Relaxed structures from a DFT study of cyclo[CH(SiI3)CHCHCHCH] adsorbed on Si-terminated CoSi2(111)

They can include metastable forms and reference structures, such as a clean host or a free molecule. Learned potentials proposed many of the starting structures, and made any amorphous part.

A slab (C5Co36H5I3Si73), relaxed in rev-vdW-DF2 with the first 54 atoms held:
122
Lattice="11.3475 0 0 -5.6737 9.8272 0 0 0 30" pbc="T T F"
Si 0 2.184 6
Si 3.783 2.184 6
Si 7.565 2.184 6
Si -1.891 5.46 6
Si 1.891 5.46 6
Si 5.674 5.46 6
Si -3.782 8.735 6
Si 0 8.735 6
Si 3.783 8.735 6
Co 1.891 1.092 6.772
Co 5.674 1.092 6.772
Co 9.456 1.092 6.772
Co 0 4.368 6.772
Co 3.783 4.368 6.772
Co 7.565 4.368 6.772
Co -1.891 7.643 6.772
Co 1.891 7.643 6.772
Co 5.674 7.643 6.772
Si 0 0 7.544
Si 3.783 0 7.544
Si 7.565 0 7.544
Si -1.891 3.276 7.544
Si 1.891 3.276 7.544
Si 5.674 3.276 7.544
Si -3.783 6.552 7.544
Si 0 6.552 7.544
Si 3.783 6.552 7.544
Si 1.891 1.092 9.088
Si 5.674 1.092 9.088
Si 9.456 1.092 9.088
Si 0 4.368 9.088
Si 3.783 4.368 9.088
Si 7.565 4.368 9.088
Si -1.891 7.643 9.088
Si 1.891 7.643 9.088
Si 5.674 7.643 9.088
Co 0 0 9.861
Co 3.783 0 9.861
Co 7.565 0 9.861
Co -1.891 3.276 9.861
Co 1.891 3.276 9.861
Co 5.674 3.276 9.861
Co -3.783 6.552 9.861
Co 0 6.552 9.861
Co 3.783 6.552 9.861
Si 0 2.184 10.633
Si 3.783 2.184 10.633
Si 7.565 2.184 10.633
Si -1.891 5.46 10.633
Si 1.891 5.46 10.633
Si 5.674 5.46 10.633
Si -3.782 8.735 10.633
Si 0 8.735 10.633
Si 3.783 8.735 10.633
Si -1.857 3.256 12.187
Si 1.921 3.257 12.194
Si 5.69 3.252 12.172
Si -3.753 6.549 12.172
Si 0.03 6.545 12.189
Si 3.803 6.54 12.188
Si -5.643 9.812 12.194
Si -1.864 9.811 12.196
Si 1.912 9.805 12.189
Co 7.586 2.154 12.941
Co 1.909 5.448 12.935
Co -1.855 5.457 12.941
Co 5.69 5.45 12.94
Co 0.021 8.723 12.938
Co 3.801 8.726 12.935
Co 0.026 2.169 12.952
Co 3.806 2.166 12.964
Co -3.755 8.724 12.964
Si 7.585 4.356 13.56
Si 1.912 1.08 13.725
Si 5.691 1.078 13.719
Si 9.477 1.08 13.706
Si 0.021 4.356 13.706
Si 3.799 4.36 13.68
Si -1.871 7.636 13.719
Si 1.906 7.635 13.705
Si 5.689 7.633 13.679
Si 1.905 5.447 15.246
Si 3.799 8.731 15.245
Si 7.57 2.135 15.27
Si 0.035 2.164 15.267
Si 3.813 2.164 15.299
Si 5.696 5.448 15.28
Si -1.846 5.48 15.27
Si -3.75 8.72 15.299
Si 0.01 8.73 15.252
Co 7.606 4.345 15.762
Co 1.912 1.081 16.039
Co 5.692 1.081 16.032
Co 9.475 1.071 16.018
Co 3.802 4.348 15.96
Co 0.028 4.362 16.018
Co -1.873 7.633 16.032
Co 1.895 7.641 16.007
Co 5.699 7.638 15.959
Si -1.882 3.271 16.564
Si 3.774 6.557 16.59
Si 1.913 3.282 16.678
Si 0.017 6.552 16.7
Si -1.866 9.813 16.707
Si 1.9 9.812 16.701
Si 5.68 9.806 16.678
Si 5.747 3.3 16.767
Si 7.578 6.479 16.765
H 5.245 5.7 18.147
C 6.166 3.766 18.694
C 7.38 5.89 18.693
C 5.976 5.283 18.87
C 7.597 3.577 19.069
C 8.269 4.754 19.069
H 8.031 2.599 19.285
H 5.46 3.134 19.26
H -2.015 4.878 19.285
H -3.783 6.82 19.257
I 2.847 4.755 20.372
I 4.838 8.246 20.369
Si 5.094 5.787 20.467
I 6.267 5.117 22.515

A slab (C5Co36H5I3Si73), relaxed in rev-vdW-DF2 with the first 54 atoms held:
122
Lattice="11.3475 0 0 -5.6737 9.8272 0 0 0 30" pbc="T T F"
Si 0 2.184 6
Si 3.783 2.184 6
Si 7.565 2.184 6
Si -1.891 5.46 6
Si 1.891 5.46 6
Si 5.674 5.46 6
Si -3.782 8.735 6
Si 0 8.735 6
Si 3.783 8.735 6
Co 1.891 1.092 6.772
Co 5.674 1.092 6.772
Co 9.456 1.092 6.772
Co 0 4.368 6.772
Co 3.783 4.368 6.772
Co 7.565 4.368 6.772
Co -1.891 7.643 6.772
Co 1.891 7.643 6.772
Co 5.674 7.643 6.772
Si 0 0 7.544
Si 3.783 0 7.544
Si 7.565 0 7.544
Si -1.891 3.276 7.544
Si 1.891 3.276 7.544
Si 5.674 3.276 7.544
Si -3.783 6.552 7.544
Si 0 6.552 7.544
Si 3.783 6.552 7.544
Si 1.891 1.092 9.088
Si 5.674 1.092 9.088
Si 9.456 1.092 9.088
Si 0 4.368 9.088
Si 3.783 4.368 9.088
Si 7.565 4.368 9.088
Si -1.891 7.643 9.088
Si 1.891 7.643 9.088
Si 5.674 7.643 9.088
Co 0 0 9.861
Co 3.783 0 9.861
Co 7.565 0 9.861
Co -1.891 3.276 9.861
Co 1.891 3.276 9.861
Co 5.674 3.276 9.861
Co -3.783 6.552 9.861
Co 0 6.552 9.861
Co 3.783 6.552 9.861
Si 0 2.184 10.633
Si 3.783 2.184 10.633
Si 7.565 2.184 10.633
Si -1.891 5.46 10.633
Si 1.891 5.46 10.633
Si 5.674 5.46 10.633
Si -3.782 8.735 10.633
Si 0 8.735 10.633
Si 3.783 8.735 10.633
Si -1.856 3.258 12.194
Si 1.932 3.253 12.189
Si 5.709 3.259 12.194
Si -3.75 6.532 12.195
Si 0.032 6.527 12.193
Si 3.817 6.532 12.192
Si -5.639 9.808 12.192
Si -1.861 9.807 12.193
Si 1.921 9.811 12.186
Co 0.039 2.169 12.928
Co 3.815 2.167 12.935
Co 7.596 2.172 12.945
Co -1.864 5.441 12.945
Co 1.924 5.432 12.933
Co 5.704 5.444 12.944
Co -3.755 8.716 12.943
Co 0.024 8.715 12.936
Co 3.813 8.72 12.941
Si 1.92 1.078 13.713
Si 5.703 1.075 13.705
Si 9.485 1.08 13.689
Si 0.025 4.352 13.71
Si 3.811 4.351 13.717
Si 7.588 4.354 13.724
Si -1.867 7.629 13.719
Si 1.916 7.627 13.678
Si 5.699 7.628 13.718
Si 0.038 2.173 15.241
Si 3.812 2.167 15.249
Si 1.921 5.432 15.248
Si 7.597 2.162 15.274
Si -1.867 5.444 15.265
Si 5.702 5.441 15.262
Si -3.754 8.718 15.26
Si 0.035 8.717 15.258
Si 3.814 8.722 15.269
Co 1.917 1.082 16.018
Co 5.703 1.067 15.998
Co 9.502 1.081 15.972
Co 0.027 4.349 16.014
Co 3.806 4.346 16.027
Co 7.589 4.349 16.035
Co -1.86 7.632 16.028
Co 1.925 7.619 15.955
Co 5.705 7.626 16.027
Si 3.794 0 16.672
Si -1.865 3.256 16.685
Si 1.91 3.262 16.706
Si 5.688 3.257 16.684
Si -3.756 6.538 16.709
Si 0.033 6.534 16.667
Si 3.802 6.535 16.675
Si -5.651 9.82 16.686
Si 1.931 9.818 16.734
H -0.009 8.638 18.477
C 1.942 9.674 18.901
H 2.772 8.961 18.97
C 0.522 9.256 19.23
C 7.752 1.168 19.414
H 8.695 1.711 19.468
C 5.53 0.701 19.573
H 4.457 0.802 19.737
C 6.487 1.689 19.745
H 6.291 2.711 20.064
I 1.787 6.036 20.113
Si 0.475 8.037 20.719
I -1.891 7.406 20.979
I 1.373 9.039 22.768

A slab (C5Co36H5I3Si73), relaxed in rev-vdW-DF2 with the first 54 atoms held:
122
Lattice="11.3475 0 0 -5.6737 9.8272 0 0 0 30" pbc="T T F"
Si 0 2.184 6
Si 3.783 2.184 6
Si 7.565 2.184 6
Si -1.891 5.46 6
Si 1.891 5.46 6
Si 5.674 5.46 6
Si -3.782 8.735 6
Si 0 8.735 6
Si 3.783 8.735 6
Co 1.891 1.092 6.772
Co 5.674 1.092 6.772
Co 9.456 1.092 6.772
Co 0 4.368 6.772
Co 3.783 4.368 6.772
Co 7.565 4.368 6.772
Co -1.891 7.643 6.772
Co 1.891 7.643 6.772
Co 5.674 7.643 6.772
Si 0 0 7.544
Si 3.783 0 7.544
Si 7.565 0 7.544
Si -1.891 3.276 7.544
Si 1.891 3.276 7.544
Si 5.674 3.276 7.544
Si -3.783 6.552 7.544
Si 0 6.552 7.544
Si 3.783 6.552 7.544
Si 1.891 1.092 9.088
Si 5.674 1.092 9.088
Si 9.456 1.092 9.088
Si 0 4.368 9.088
Si 3.783 4.368 9.088
Si 7.565 4.368 9.088
Si -1.891 7.643 9.088
Si 1.891 7.643 9.088
Si 5.674 7.643 9.088
Co 0 0 9.861
Co 3.783 0 9.861
Co 7.565 0 9.861
Co -1.891 3.276 9.861
Co 1.891 3.276 9.861
Co 5.674 3.276 9.861
Co -3.783 6.552 9.861
Co 0 6.552 9.861
Co 3.783 6.552 9.861
Si 0 2.184 10.633
Si 3.783 2.184 10.633
Si 7.565 2.184 10.633
Si -1.891 5.46 10.633
Si 1.891 5.46 10.633
Si 5.674 5.46 10.633
Si -3.782 8.735 10.633
Si 0 8.735 10.633
Si 3.783 8.735 10.633
Si 3.809 0.015 12.195
Si -1.866 3.265 12.186
Si 1.92 3.266 12.187
Si 5.701 3.258 12.188
Si 0.037 6.526 12.196
Si 3.804 6.53 12.185
Si 7.57 6.521 12.196
Si -5.642 9.812 12.184
Si 1.913 9.812 12.184
Co 0.027 2.171 12.923
Co 7.589 2.171 12.927
Co -1.871 5.446 12.935
Co -3.749 8.719 12.921
Co 0.017 8.723 12.924
Co 3.809 8.723 12.92
Co 3.807 2.211 12.977
Co 1.933 5.432 12.976
Co 5.666 5.422 12.971
Si 1.91 1.08 13.7
Si 5.694 1.082 13.706
Si 9.474 1.084 13.696
Si 0.015 4.352 13.71
Si 7.582 4.352 13.716
Si -1.871 7.631 13.711
Si 1.91 7.638 13.686
Si 5.694 7.631 13.684
Si 3.794 4.361 13.828
Si -0.014 2.151 15.219
Si 7.599 2.165 15.232
Si -3.758 8.719 15.234
Si 0.018 8.727 15.239
Si 3.805 8.771 15.219
Si 3.804 2.201 15.291
Si -1.872 5.439 15.254
Si 5.666 5.433 15.283
Si 1.905 5.45 15.29
Co 1.91 1.081 15.995
Co 5.683 1.079 16.005
Co 9.468 1.089 16.012
Co 0.022 4.343 16.011
Co 7.574 4.364 16.024
Co -1.867 7.627 16.018
Co 1.918 7.644 15.971
Co 5.69 7.628 15.968
Co 3.763 4.368 16.354
Si 3.811 6.647 16.643
Si 1.825 3.189 16.668
Si 5.775 3.21 16.682
Si -1.88 3.271 16.708
Si 0.022 6.546 16.682
Si -3.765 6.562 16.68
Si -5.656 9.812 16.68
Si -1.887 9.803 16.677
Si 1.901 9.818 16.693
C 3.134 3.935 18.317
C 3.702 5.34 18.295
H 2.923 6.046 18.642
H 5.863 5.754 18.68
H 2.119 3.908 18.762
C 4.12 3.105 19.044
H 4.011 2.027 19.173
C 4.968 5.303 19.163
C 5.159 3.855 19.485
H 6.043 3.474 19.998
I 4.185 8.663 20.05
Si 4.732 6.358 20.735
I 2.858 5.438 22.041
I 6.832 6.302 22.008

A slab (C5Co36H5I3Si73), relaxed in rev-vdW-DF2 with the first 54 atoms held:
122
Lattice="11.3475 0 0 -5.6737 9.8272 0 0 0 30" pbc="T T F"
Si 0 2.184 6
Si 3.783 2.184 6
Si 7.565 2.184 6
Si -1.891 5.46 6
Si 1.891 5.46 6
Si 5.674 5.46 6
Si -3.782 8.735 6
Si 0 8.735 6
Si 3.783 8.735 6
Co 1.891 1.092 6.772
Co 5.674 1.092 6.772
Co 9.456 1.092 6.772
Co 0 4.368 6.772
Co 3.783 4.368 6.772
Co 7.565 4.368 6.772
Co -1.891 7.643 6.772
Co 1.891 7.643 6.772
Co 5.674 7.643 6.772
Si 0 0 7.544
Si 3.783 0 7.544
Si 7.565 0 7.544
Si -1.891 3.276 7.544
Si 1.891 3.276 7.544
Si 5.674 3.276 7.544
Si -3.783 6.552 7.544
Si 0 6.552 7.544
Si 3.783 6.552 7.544
Si 1.891 1.092 9.088
Si 5.674 1.092 9.088
Si 9.456 1.092 9.088
Si 0 4.368 9.088
Si 3.783 4.368 9.088
Si 7.565 4.368 9.088
Si -1.891 7.643 9.088
Si 1.891 7.643 9.088
Si 5.674 7.643 9.088
Co 0 0 9.861
Co 3.783 0 9.861
Co 7.565 0 9.861
Co -1.891 3.276 9.861
Co 1.891 3.276 9.861
Co 5.674 3.276 9.861
Co -3.783 6.552 9.861
Co 0 6.552 9.861
Co 3.783 6.552 9.861
Si 0 2.184 10.633
Si 3.783 2.184 10.633
Si 7.565 2.184 10.633
Si -1.891 5.46 10.633
Si 1.891 5.46 10.633
Si 5.674 5.46 10.633
Si -3.782 8.735 10.633
Si 0 8.735 10.633
Si 3.783 8.735 10.633
Si -1.86 3.258 12.191
Si 1.928 3.261 12.194
Si 5.699 3.257 12.193
Si -3.764 6.525 12.197
Si 0.039 6.529 12.195
Si 3.808 6.525 12.182
Si -5.639 9.807 12.188
Si -1.854 9.82 12.191
Si 1.923 9.808 12.186
Co 0.031 2.167 12.93
Co 3.809 2.172 12.947
Co 7.594 2.166 12.929
Co -1.865 5.442 12.934
Co -3.744 8.723 12.925
Co 0.029 8.722 12.93
Co 3.81 8.718 12.936
Co 1.923 5.437 12.967
Co 5.687 5.431 12.968
Si 1.913 1.079 13.715
Si 5.699 1.083 13.71
Si 9.479 1.08 13.699
Si 0.02 4.353 13.708
Si 7.583 4.352 13.709
Si -1.864 7.63 13.7
Si 1.917 7.631 13.691
Si 5.698 7.63 13.669
Si 3.802 4.347 13.761
Si 0 2.155 15.228
Si 7.601 2.163 15.236
Si -1.868 5.442 15.248
Si -3.743 8.732 15.235
Si 0.027 8.732 15.243
Si 3.805 2.159 15.258
Si 1.933 5.448 15.295
Si 5.636 5.426 15.309
Si 3.805 8.742 15.256
Co 5.709 7.646 15.938
Co 1.913 1.077 16.032
Co 5.693 1.084 16.019
Co 9.476 1.087 16.01
Co 0.012 4.348 16.011
Co 7.578 4.36 16.01
Co -1.857 7.635 16.003
Co 1.914 7.639 15.978
Co 3.758 4.286 16.153
Si -3.755 6.561 16.631
Si 1.835 3.228 16.652
Si 5.751 3.237 16.681
Si -1.888 3.269 16.696
Si 0.018 6.544 16.671
Si 3.819 6.618 16.737
Si -5.659 9.809 16.676
Si -1.874 9.804 16.698
Si 1.908 9.819 16.692
C 3.377 4.417 18.256
C 3.817 5.879 18.52
H 6.028 6.185 18.547
H 2.359 4.238 18.655
C 4.397 3.567 18.909
H 4.293 2.483 18.997
H 3.086 6.419 19.145
C 5.213 5.762 19.184
C 5.43 4.3 19.409
H 6.329 3.892 19.872
I 4.684 9.126 20.135
Si 5.375 6.828 20.742
I -3.61 6.81 21.43
I 3.902 5.955 22.507

A slab (C5Co36H5I3Si73), relaxed in rev-vdW-DF2 with the first 54 atoms held:
122
Lattice="11.3475 0 0 -5.6737 9.8272 0 0 0 30" pbc="T T F"
Si 0 2.184 6
Si 3.783 2.184 6
Si 7.565 2.184 6
Si -1.891 5.46 6
Si 1.891 5.46 6
Si 5.674 5.46 6
Si -3.782 8.735 6
Si 0 8.735 6
Si 3.783 8.735 6
Co 1.891 1.092 6.772
Co 5.674 1.092 6.772
Co 9.456 1.092 6.772
Co 0 4.368 6.772
Co 3.783 4.368 6.772
Co 7.565 4.368 6.772
Co -1.891 7.643 6.772
Co 1.891 7.643 6.772
Co 5.674 7.643 6.772
Si 0 0 7.544
Si 3.783 0 7.544
Si 7.565 0 7.544
Si -1.891 3.276 7.544
Si 1.891 3.276 7.544
Si 5.674 3.276 7.544
Si -3.783 6.552 7.544
Si 0 6.552 7.544
Si 3.783 6.552 7.544
Si 1.891 1.092 9.088
Si 5.674 1.092 9.088
Si 9.456 1.092 9.088
Si 0 4.368 9.088
Si 3.783 4.368 9.088
Si 7.565 4.368 9.088
Si -1.891 7.643 9.088
Si 1.891 7.643 9.088
Si 5.674 7.643 9.088
Co 0 0 9.861
Co 3.783 0 9.861
Co 7.565 0 9.861
Co -1.891 3.276 9.861
Co 1.891 3.276 9.861
Co 5.674 3.276 9.861
Co -3.783 6.552 9.861
Co 0 6.552 9.861
Co 3.783 6.552 9.861
Si 0 2.184 10.633
Si 3.783 2.184 10.633
Si 7.565 2.184 10.633
Si -1.891 5.46 10.633
Si 1.891 5.46 10.633
Si 5.674 5.46 10.633
Si -3.782 8.735 10.633
Si 0 8.735 10.633
Si 3.783 8.735 10.633
Si -1.856 3.256 12.192
Si 1.926 3.257 12.192
Si 5.709 3.26 12.189
Si -3.748 6.527 12.193
Si 0.035 6.53 12.195
Si 3.816 6.529 12.195
Si -5.641 9.803 12.186
Si -1.853 9.807 12.193
Si 1.925 9.805 12.194
Co 0.031 2.164 12.941
Co 3.821 2.171 12.933
Co 7.592 2.169 12.928
Co -1.858 5.439 12.942
Co 1.921 5.441 12.944
Co 5.703 5.44 12.935
Co -3.747 8.711 12.936
Co 0.033 8.714 12.945
Co 3.81 8.712 12.944
Si 1.919 1.076 13.678
Si 5.702 1.077 13.71
Si 9.479 1.077 13.69
Si 0.027 4.353 13.718
Si 3.808 4.355 13.719
Si 7.59 4.353 13.713
Si -1.865 7.626 13.718
Si 1.918 7.626 13.725
Si 5.699 7.63 13.703
Si 3.818 2.174 15.248
Si 7.585 2.173 15.241
Si 5.701 5.443 15.248
Si 0.022 2.17 15.27
Si -1.862 5.445 15.259
Si 1.92 5.446 15.263
Si -3.756 8.726 15.257
Si 0.03 8.716 15.264
Si 3.814 8.727 15.274
Co 1.919 1.088 15.954
Co 5.703 1.081 16.012
Co 9.471 1.092 15.975
Co 7.588 4.348 16.019
Co 0.025 4.36 16.027
Co 3.815 4.353 16.029
Co -1.871 7.631 16.025
Co 1.921 7.63 16.036
Co 5.707 7.633 15.994
Si 3.803 0.003 16.665
Si -1.875 3.263 16.69
Si 1.914 3.264 16.676
Si 5.698 3.262 16.706
Si 0.018 6.547 16.71
Si 3.812 6.538 16.68
Si 7.579 6.524 16.669
Si -5.665 9.824 16.737
Si 1.914 9.825 16.687
H -3.641 8.766 18.462
C 0.126 0.046 18.906
H 0.291 1.128 18.984
C -4.44 8.888 19.223
C 4.609 9.286 19.421
H 3.648 9.797 19.479
C 6.184 7.648 19.567
H 6.668 6.686 19.727
C 4.84 7.936 19.745
I 3.313 1.83 20.098
H 4.078 7.226 20.066
Si -3.365 9.485 20.703
I -1.578 7.807 20.937
I -4.672 9.71 22.766
